Relaxed structures from a DFT study of the L12 Al3Sc(111) / 3.5 Cl atoms per nm² / L12 Al3Sc(111) junction

They can include metastable forms and reference structures, such as a clean host or a free molecule. Learned potentials proposed many of the starting structures, and made any amorphous part.

One of the parted halves (45 Al and 15 Sc atoms), relaxed in r2SCAN with the first 24 atoms held:
60
Lattice="10.0101 0 0 -5.005 8.669 0 0 0 37" pbc="T T F"
Al 1.668 0 6.5
Sc 6.673 0 6.5
Al -0.834 1.445 6.5
Al 4.171 1.445 6.5
Sc 1.668 2.89 6.5
Al 6.673 2.89 6.5
Al -0.834 4.335 6.5
Al 4.171 4.335 6.5
Sc -3.337 5.779 6.5
Al 1.668 5.779 6.5
Al -0.834 7.224 6.5
Al 4.171 7.224 6.5
Sc 3.337 0 8.859
Al 8.342 0 8.859
Al 0.834 1.445 8.859
Al 5.839 1.445 8.859
Sc -1.668 2.89 8.859
Al 3.337 2.89 8.859
Al 0.834 4.335 8.859
Al 5.839 4.335 8.859
Al -1.668 5.779 8.859
Sc 3.337 5.779 8.859
Al -4.171 7.224 8.859
Al 0.834 7.224 8.859
Sc 0 0 11.242
Al 5 0 11.231
Al 2.505 1.441 11.23
Al 7.51 1.448 11.23
Al -0.005 2.889 11.231
Sc 5.004 2.89 11.242
Al -2.501 4.33 11.23
Al 2.505 4.338 11.23
Sc -0.001 5.779 11.242
Al 5 5.78 11.231
Al -2.5 7.227 11.23
Al 2.505 7.22 11.23
Al 1.643 -0.001 13.628
Sc 6.675 0 13.573
Al -0.821 1.423 13.63
Al 4.184 1.467 13.632
Sc 1.669 2.89 13.57
Al 6.648 2.889 13.629
Al 4.183 4.313 13.631
Al -0.822 4.356 13.63
Sc -3.336 5.779 13.573
Al 1.644 5.779 13.628
Al -0.822 7.203 13.63
Al 4.184 7.246 13.63
Sc 8.34 2.889 15.92
Sc 3.333 5.779 15.919
Sc -1.673 8.668 15.92
Al 8.37 0.001 16.077
Al 0.817 1.42 16.073
Al 5.822 1.47 16.075
Al 3.365 2.89 16.077
Al 5.821 4.308 16.077
Al 0.817 4.359 16.072
Al -1.641 5.78 16.075
Al 0.815 7.199 16.074
Al 5.822 7.249 16.075

One of the parted halves (51 Al, 3 Cl and 17 Sc atoms), relaxed in r2SCAN with the first 24 atoms held:
71
Lattice="10.0101 0 0 -5.005 8.669 0 0 0 37" pbc="T T F"
Al 1.713 0.167 27.964
Sc 6.718 0.167 27.964
Al -0.79 1.611 27.964
Al 4.215 1.611 27.964
Sc 1.713 3.056 27.964
Al 6.718 3.056 27.964
Al -0.79 4.501 27.964
Al 4.215 4.501 27.964
Sc -3.292 5.946 27.964
Al 1.713 5.946 27.964
Al -0.79 7.391 27.964
Al 4.215 7.391 27.964
Sc 3.381 0.167 30.324
Al 8.386 0.167 30.324
Al 0.879 1.611 30.324
Al 5.884 1.611 30.324
Sc -1.624 3.056 30.324
Al 3.381 3.056 30.324
Al 0.879 4.501 30.324
Al 5.884 4.501 30.324
Al -1.624 5.946 30.324
Sc 3.381 5.946 30.324
Al -4.126 7.391 30.324
Al 0.879 7.391 30.324
Cl -1.268 4.706 16.682
Cl 1.649 6.737 16.68
Cl 2.132 3.277 17.943
Al 7.24 4.43 18.39
Al 7.081 1.631 18.454
Sc 4.585 3.174 18.509
Sc 0.064 5.922 18.464
Al 5.107 6.149 18.525
Al 2.823 7.558 18.505
Al 4.769 0.275 18.609
Al -2.47 7.489 18.662
Sc 1.759 3.098 20.518
Al -0.773 1.573 20.695
Al -0.796 4.41 20.746
Al 1.68 0.186 20.822
Al 6.679 3.027 20.842
Al 1.763 5.957 20.814
Sc 6.714 0.129 20.881
Al 4.186 1.615 20.92
Al 4.227 4.575 20.904
Sc -3.233 5.925 20.915
Al -0.779 7.375 20.9
Al 4.272 7.409 20.898
Al 8.407 0.179 23.201
Al 0.882 1.634 23.168
Al 5.869 1.623 23.209
Sc -1.633 3.056 23.203
Al 3.349 3.061 23.211
Al 0.887 4.477 23.161
Al 5.871 4.493 23.23
Al -1.607 5.935 23.22
Al -4.125 7.42 23.215
Al 0.886 7.375 23.221
Sc 3.384 0.161 23.274
Sc 3.38 5.955 23.261
Sc 0.044 0.171 25.576
Al 5.049 0.169 25.608
Al 2.537 1.623 25.591
Al 7.556 1.613 25.588
Al 0.053 3.056 25.577
Sc 5.048 3.056 25.581
Al -2.449 4.49 25.6
Al 2.536 4.488 25.589
Sc 0.044 5.946 25.57
Al 5.051 5.946 25.605
Al -2.461 7.388 25.605
Al 2.547 7.392 25.601

One of the parted halves (51 Al, 2 Cl and 17 Sc atoms), relaxed in r2SCAN with the first 24 atoms held:
70
Lattice="10.0101 0 0 -5.005 8.669 0 0 0 37" pbc="T T F"
Al 1.668 0 6.5
Sc 6.673 0 6.5
Al -0.834 1.445 6.5
Al 4.171 1.445 6.5
Sc 1.668 2.89 6.5
Al 6.673 2.89 6.5
Al -0.834 4.335 6.5
Al 4.171 4.335 6.5
Sc -3.337 5.779 6.5
Al 1.668 5.779 6.5
Al -0.834 7.224 6.5
Al 4.171 7.224 6.5
Sc 3.337 0 8.859
Al 8.342 0 8.859
Al 0.834 1.445 8.859
Al 5.839 1.445 8.859
Sc -1.668 2.89 8.859
Al 3.337 2.89 8.859
Al 0.834 4.335 8.859
Al 5.839 4.335 8.859
Al -1.668 5.779 8.859
Sc 3.337 5.779 8.859
Al -4.171 7.224 8.859
Al 0.834 7.224 8.859
Al 2.513 1.43 11.226
Al 7.505 1.445 11.236
Al -0.008 2.89 11.217
Sc 5.007 2.889 11.248
Al 2.51 4.347 11.217
Al 7.502 4.34 11.224
Sc 0 5.785 11.24
Al 5.008 5.784 11.23
Al -2.498 7.225 11.236
Al 2.505 7.23 11.234
Al 0.005 8.666 11.232
Sc -5.004 8.667 11.252
Sc 1.671 2.887 13.531
Sc 6.673 0.009 13.634
Al -0.824 1.44 13.612
Al 4.172 1.439 13.612
Al 6.657 2.891 13.608
Al -0.832 4.34 13.576
Al 4.172 4.344 13.599
Sc -3.334 5.778 13.618
Al 1.672 5.79 13.593
Al -0.829 7.219 13.615
Al 4.181 7.231 13.615
Al -3.327 8.667 13.63
Al 0.848 4.296 15.849
Sc -1.68 2.923 15.909
Al 3.3 2.871 15.886
Al 0.854 1.434 16.028
Al -1.628 5.74 16.002
Sc 3.342 5.803 15.975
Al 0.892 7.194 16.031
Sc -1.61 8.641 16.002
Al 8.42 0.075 16.082
Al 5.802 1.466 16.072
Al 5.794 4.374 16.061
Al -4.121 7.286 16.117
Al 7.427 1.498 18.225
Sc 0.314 5.417 18.344
Al 5.098 5.958 18.329
Al -2.32 6.952 18.336
Al 2.613 7.425 18.349
Sc 4.487 2.96 18.431
Al 7.317 4.289 18.387
Al 0.098 8.464 18.518
Cl 2.001 3.841 19.389
Cl 4.414 1.228 20.258

One of the parted halves (45 Al, 1 Cl and 15 Sc atoms), relaxed in r2SCAN with the first 24 atoms held:
61
Lattice="10.0101 0 0 -5.005 8.669 0 0 0 37" pbc="T T F"
Al 1.713 0.167 27.964
Sc 6.718 0.167 27.964
Al -0.79 1.611 27.964
Al 4.215 1.611 27.964
Sc 1.713 3.056 27.964
Al 6.718 3.056 27.964
Al -0.79 4.501 27.964
Al 4.215 4.501 27.964
Sc -3.292 5.946 27.964
Al 1.713 5.946 27.964
Al -0.79 7.391 27.964
Al 4.215 7.391 27.964
Sc 3.381 0.167 30.324
Al 8.386 0.167 30.324
Al 0.879 1.611 30.324
Al 5.884 1.611 30.324
Sc -1.624 3.056 30.324
Al 3.381 3.056 30.324
Al 0.879 4.501 30.324
Al 5.884 4.501 30.324
Al -1.624 5.946 30.324
Sc 3.381 5.946 30.324
Al -4.126 7.391 30.324
Al 0.879 7.391 30.324
Cl 2.083 1.443 18.825
Al 1.653 0.059 20.735
Al 6.716 3.06 20.739
Al 1.687 5.949 20.738
Al -0.861 1.592 20.846
Sc 1.721 3.023 20.767
Al -0.782 4.52 20.76
Al 4.24 4.492 20.77
Al -0.783 7.352 20.764
Al 4.241 7.417 20.757
Sc 6.719 0.152 20.928
Al 4.366 1.673 20.891
Sc -3.29 5.926 20.931
Al 0.855 1.593 23.138
Sc 3.366 0.173 23.206
Al 8.398 0.173 23.217
Al 5.883 1.619 23.241
Al 3.382 3.071 23.185
Al 0.872 4.506 23.162
Al 5.858 4.46 23.201
Al -1.599 5.946 23.202
Al -4.135 7.379 23.234
Al 0.857 7.359 23.195
Sc -1.634 3.066 23.287
Sc 3.38 5.957 23.25
Sc 0.049 0.175 25.571
Al 5.047 0.167 25.589
Al 2.544 1.618 25.58
Al 7.551 1.608 25.609
Al 0.057 3.058 25.593
Sc 5.046 3.058 25.589
Al -2.461 4.509 25.606
Al 2.545 4.498 25.589
Sc 0.045 5.943 25.577
Al 5.054 5.949 25.595
Al -2.457 7.395 25.595
Al 2.543 7.391 25.599

One of the parted halves (45 Al, 1 Cl and 15 Sc atoms), relaxed in r2SCAN with the first 24 atoms held:
61
Lattice="10.0101 0 0 -5.005 8.669 0 0 0 37" pbc="T T F"
Al 1.668 0 6.5
Sc 6.673 0 6.5
Al -0.834 1.445 6.5
Al 4.171 1.445 6.5
Sc 1.668 2.89 6.5
Al 6.673 2.89 6.5
Al -0.834 4.335 6.5
Al 4.171 4.335 6.5
Sc -3.337 5.779 6.5
Al 1.668 5.779 6.5
Al -0.834 7.224 6.5
Al 4.171 7.224 6.5
Sc 3.337 0 8.859
Al 8.342 0 8.859
Al 0.834 1.445 8.859
Al 5.839 1.445 8.859
Sc -1.668 2.89 8.859
Al 3.337 2.89 8.859
Al 0.834 4.335 8.859
Al 5.839 4.335 8.859
Al -1.668 5.779 8.859
Sc 3.337 5.779 8.859
Al -4.171 7.224 8.859
Al 0.834 7.224 8.859
Sc -0.002 0.004 11.234
Al 5.008 0 11.229
Al 2.506 1.442 11.227
Al 7.513 1.451 11.244
Al -0.005 2.89 11.235
Al -2.495 4.326 11.23
Al 2.5 4.339 11.225
Sc -0.004 5.778 11.246
Al 5.002 5.78 11.215
Al -2.498 7.23 11.217
Al 2.5 7.228 11.234
Sc 5.014 2.89 11.253
Sc -3.333 5.792 13.536
Al 1.618 0.002 13.619
Sc 6.671 0.016 13.619
Al 4.155 1.447 13.589
Al -0.822 1.451 13.64
Sc 1.679 2.895 13.572
Al 4.181 4.328 13.608
Al 1.63 5.782 13.624
Al -0.822 7.203 13.622
Al 4.177 7.231 13.584
Al 6.646 2.903 13.685
Al -0.835 4.343 13.661
Sc 3.32 5.775 15.895
Al 3.462 8.574 15.936
Sc -1.691 8.659 15.891
Al 5.781 4.39 15.977
Al 0.833 1.421 16.051
Al 5.712 1.444 16.089
Al 3.366 2.883 16.067
Sc 8.312 2.871 16.057
Al 0.821 4.362 16.08
Al -1.655 5.783 16.067
Al -4.174 7.231 16.08
Al 0.798 7.201 16.058
Cl 7.118 1.781 18.001

One of the parted halves (51 Al, 2 Cl and 17 Sc atoms), relaxed in r2SCAN with the first 24 atoms held:
70
Lattice="10.0101 0 0 -5.005 8.669 0 0 0 37" pbc="T T F"
Al 1.713 0.167 27.964
Sc 6.718 0.167 27.964
Al -0.79 1.611 27.964
Al 4.215 1.611 27.964
Sc 1.713 3.056 27.964
Al 6.718 3.056 27.964
Al -0.79 4.501 27.964
Al 4.215 4.501 27.964
Sc -3.292 5.946 27.964
Al 1.713 5.946 27.964
Al -0.79 7.391 27.964
Al 4.215 7.391 27.964
Sc 3.381 0.167 30.324
Al 8.386 0.167 30.324
Al 0.879 1.611 30.324
Al 5.884 1.611 30.324
Sc -1.624 3.056 30.324
Al 3.381 3.056 30.324
Al 0.879 4.501 30.324
Al 5.884 4.501 30.324
Al -1.624 5.946 30.324
Sc 3.381 5.946 30.324
Al -4.126 7.391 30.324
Al 0.879 7.391 30.324
Cl 1.639 6.758 16.676
Cl 1.997 3.474 17.985
Al 7.115 1.688 18.431
Al 7.416 4.473 18.431
Sc 4.586 3.225 18.505
Sc 0.272 5.68 18.471
Al -2.274 7.182 18.518
Al 2.882 7.622 18.497
Al 4.761 0.295 18.574
Al 5.151 6.167 18.573
Sc 1.739 3.112 20.593
Al 1.691 0.166 20.703
Al -0.763 1.566 20.698
Al 6.67 3.067 20.822
Al -0.814 4.421 20.781
Al -0.757 7.346 20.844
Sc 6.716 0.158 20.871
Al 4.182 1.634 20.878
Al 4.218 4.584 20.919
Al 1.778 5.976 20.864
Al 4.266 7.42 20.913
Sc -3.261 5.943 20.98
Sc 3.379 0.153 23.226
Al 8.401 0.181 23.206
Al 0.883 1.629 23.165
Al 5.866 1.621 23.198
Sc -1.634 3.054 23.206
Al 3.349 3.059 23.211
Al 0.886 4.479 23.191
Al 5.867 4.495 23.243
Al -1.599 5.934 23.229
Al -4.132 7.423 23.227
Al 0.886 7.382 23.216
Sc 3.38 5.958 23.279
Sc 0.044 0.172 25.577
Al 5.042 0.17 25.602
Al 2.538 1.619 25.583
Al 7.555 1.612 25.591
Al 0.055 3.056 25.577
Sc 5.048 3.052 25.577
Al -2.448 4.49 25.605
Al 2.536 4.487 25.595
Sc 0.048 5.948 25.574
Al 5.051 5.946 25.612
Al -2.458 7.393 25.6
Al 2.544 7.398 25.606
